Relaxed crystal structures

NaCu3Zr2O6 (P63/mcm), relaxed in r2SCAN:
{"group": "P6_3/mcm", "cell": {"a": 5.743, "c": 11.575}, "sites": [["Na", "2b", 0, 0, 0], ["Zr", "4d", "1/3", "2/3", 0], ["Cu", "6g", 0.3727, 0, 0.25], ["O", "12k", 0.3709, 0, 0.0927]]}

Zr3MoSi4O16 (Pmm2), relaxed in r2SCAN:
{"group": "Pmm2", "cell": {"a": 6.556, "b": 6.609, "c": 5.998}, "sites": [["Zr", "1a", 0, 0, 0], ["Zr", "1b", 0, 0.5, 0.2498], ["Zr", "1c", 0.5, 0, 0.7542], ["Mo", "1d", 0.5, 0.5, 0.474], ["Si", "1a", 0, 0, 0.5004], ["Si", "1b", 0, 0.5, 0.746], ["Si", "1c", 0.5, 0, 0.2561], ["Si", "1d", 0.5, 0.5, 0.9944], ["O", "2e", 0.1837, 0, 0.6813], ["O", "2e", 0.3143, 0, 0.0768], ["O", "2f", 0.1883, 0.5, 0.5661], ["O", "2f", 0.3203, 0.5, 0.1851], ["O", "2g", 0, 0.185, 0.3219], ["O", "2g", 0, 0.3177, 0.9281], ["O", "2h", 0.5, 0.1841, 0.436], ["O", "2h", 0.5, 0.3119, 0.8283]]}

Zr3MoSi4O16 (P-4m2), no spin, relaxed in r2SCAN:
{"group": "P-4m2", "cell": {"a": 6.625, "c": 5.923}, "sites": [["Zr", "1a", 0, 0, 0], ["Zr", "2g", 0, 0.5, 0.2568], ["Mo", "1c", 0.5, 0.5, 0.5], ["Si", "1b", 0.5, 0.5, 0], ["Si", "1d", 0, 0, 0.5], ["Si", "2g", 0, 0.5, 0.751], ["O", "4j", 0.1834, 0, 0.6801], ["O", "4j", 0.3175, 0, 0.0662], ["O", "4k", 0.1838, 0.5, 0.5709], ["O", "4k", 0.3224, 0.5, 0.1901]]}

Cu2MgZrO4 (Pbcm), relaxed in r2SCAN:
{"group": "Pbcm", "cell": {"a": 6.377, "b": 5.522, "c": 11.402}, "sites": [["Zr", "4c", 0.1423, 0.25, 0], ["Mg", "4c", 0.622, 0.25, 0], ["Cu", "4d", 0.1216, 0.5867, 0.25], ["Cu", "4d", 0.6236, 0.5782, 0.25], ["O", "8e", 0.1226, 0.5852, 0.0895], ["O", "8e", 0.6233, 0.5797, 0.0901]]}

ZrSnO3 (R-3), relaxed in r2SCAN:
{"group": "R-3", "cell": {"a": 5.44, "c": 21.335}, "sites": [["Sn", "6c", 0, 0, 0.1027], ["Zr", "6c", 0, 0, 0.3326], ["O", "18f", 0.3418, -0.001, 0.0515]]}

CaCu2ZrO4 (Pbcm), relaxed in r2SCAN:
{"group": "Pbcm", "cell": {"a": 6.892, "b": 5.835, "c": 11.455}, "sites": [["Zr", "4c", 0.1276, 0.25, 0], ["Ca", "4c", 0.6229, 0.25, 0], ["Cu", "4d", 0.0967, 0.5695, 0.25], ["Cu", "4d", 0.6614, 0.6007, 0.25], ["O", "8e", 0.1055, 0.5693, 0.0905], ["O", "8e", 0.6517, 0.6017, 0.0924]]}

LiCu3Zr2O6 (P63/mcm), relaxed in r2SCAN:
{"group": "P6_3/mcm", "cell": {"a": 5.6, "c": 11.494}, "sites": [["Li", "2b", 0, 0, 0], ["Zr", "4d", "1/3", "2/3", 0], ["Cu", "6g", 0.3464, 0, 0.25], ["O", "12k", 0.3498, 0, 0.0914]]}

KCu3Zr2O6 (P63/mcm), relaxed in r2SCAN:
{"group": "P6_3/mcm", "cell": {"a": 5.923, "c": 11.79}, "sites": [["K", "2b", 0, 0, 0], ["Zr", "4d", "1/3", "2/3", 0], ["Cu", "6g", 0.4138, 0, 0.25], ["O", "12k", 0.4098, 0, 0.0956]]}

Ba4Zr3TeO12 (Im-3m), relaxed in r2SCAN:
{"group": "Im-3m", "cell": {"a": 8.466}, "sites": [["Te", "2a", 0, 0, 0], ["Zr", "6b", 0, 0.5, 0.5], ["Ba", "8c", 0.25, 0.25, 0.25], ["O", "12e", 0.2549, 0, 0], ["O", "12d", 0.25, 0, 0.5]]}

Ba4Zr3TeO12 (R3m), relaxed in r2SCANh:
{"group": "R3m", "cell": {"a": 12.024, "c": 7.268}, "sites": [["Ba", "3a", 0, 0, 0], ["Ba", "9b", 0.165, 0.835, 0.3193], ["Zr", "9b", 0.166, 0.834, 0.8197], ["Te", "3a", 0, 0, 0.5066], ["O", "9b", 0.0775, 0.9225, 0.6601], ["O", "9b", 0.2383, 0.7617, 0.995], ["O", "18c", 0.0878, 0.4149, 0.6442]]}

CaCu2ZrO4 (P2/c), relaxed in r2SCAN:
{"group": "P2/c", "cell": {"a": 6.053, "b": 6.897, "c": 5.83, "beta": 108.98}, "sites": [["Zr", "2e", 0, 0.1277, 0.25], ["Ca", "2e", 0, 0.6227, 0.25], ["Cu", "2f", 0.5, 0.0962, 0.75], ["Cu", "2f", 0.5, 0.6619, 0.75], ["O", "4g", 0.1811, 0.1055, 0.6305], ["O", "4g", 0.1854, 0.6519, 0.6649]]}
